Relaxed surfaces of N3Ti4Pt2 (P-3m1)

Miller indices refer to the conventional cell with roughly a = 3.0 Å, c = 13.4 Å. A slab's termination, or an adsorbate's site, needn't be the most stable one. Unless it was free, the lattice is the bulk crystal's, which may come from another functional.

A (01-13) slab (15 N, 10 Pt and 20 Ti atoms), relaxed in PBEsol:
45
Lattice="2.9258 0 0 -1.4629 15.7122 0 0 0 24.5023" pbc="T T F"
Ti 0 8.86 7.437
N 1.463 10.248 7.364
Ti 0 11.732 7.694
N 1.463 13.242 7.701
Pt 1.463 6.718 7.929
N 0 0.489 7.976
Ti 0 14.706 8.014
Pt 0 4.213 8.216
Ti 1.463 1.886 8.276
Ti 1.463 10.086 9.512
N 0 11.523 9.673
Ti 1.463 12.982 9.849
Pt 0 7.936 9.932
N 0 14.485 9.988
Ti 0 0.292 10.146
N 1.463 1.755 10.312
Pt 1.463 5.442 10.412
Ti 0 3.168 10.496
Ti 0 11.341 11.701
N 1.463 12.74 11.936
Pt 1.463 9.1 12.003
Ti 0 14.22 12.104
N 0 0 12.251
Ti 1.463 1.492 12.399
Pt 0 6.612 12.499
N 0 2.972 12.566
Ti 1.463 4.372 12.802
Ti 1.463 12.544 14.007
Pt 0 10.271 14.09
N 0 13.957 14.19
Ti 1.463 15.42 14.356
N 1.463 1.228 14.514
Pt 1.463 7.776 14.57
Ti 0 2.731 14.653
N 1.463 4.19 14.83
Ti 0 5.626 14.99
Ti 0 13.826 16.227
Pt 1.463 11.499 16.286
Ti 1.463 1.007 16.488
N 1.463 15.223 16.527
Pt 0 8.994 16.573
N 0 2.47 16.801
Ti 1.463 3.98 16.809
N 0 5.464 17.138
Ti 1.463 6.852 17.066
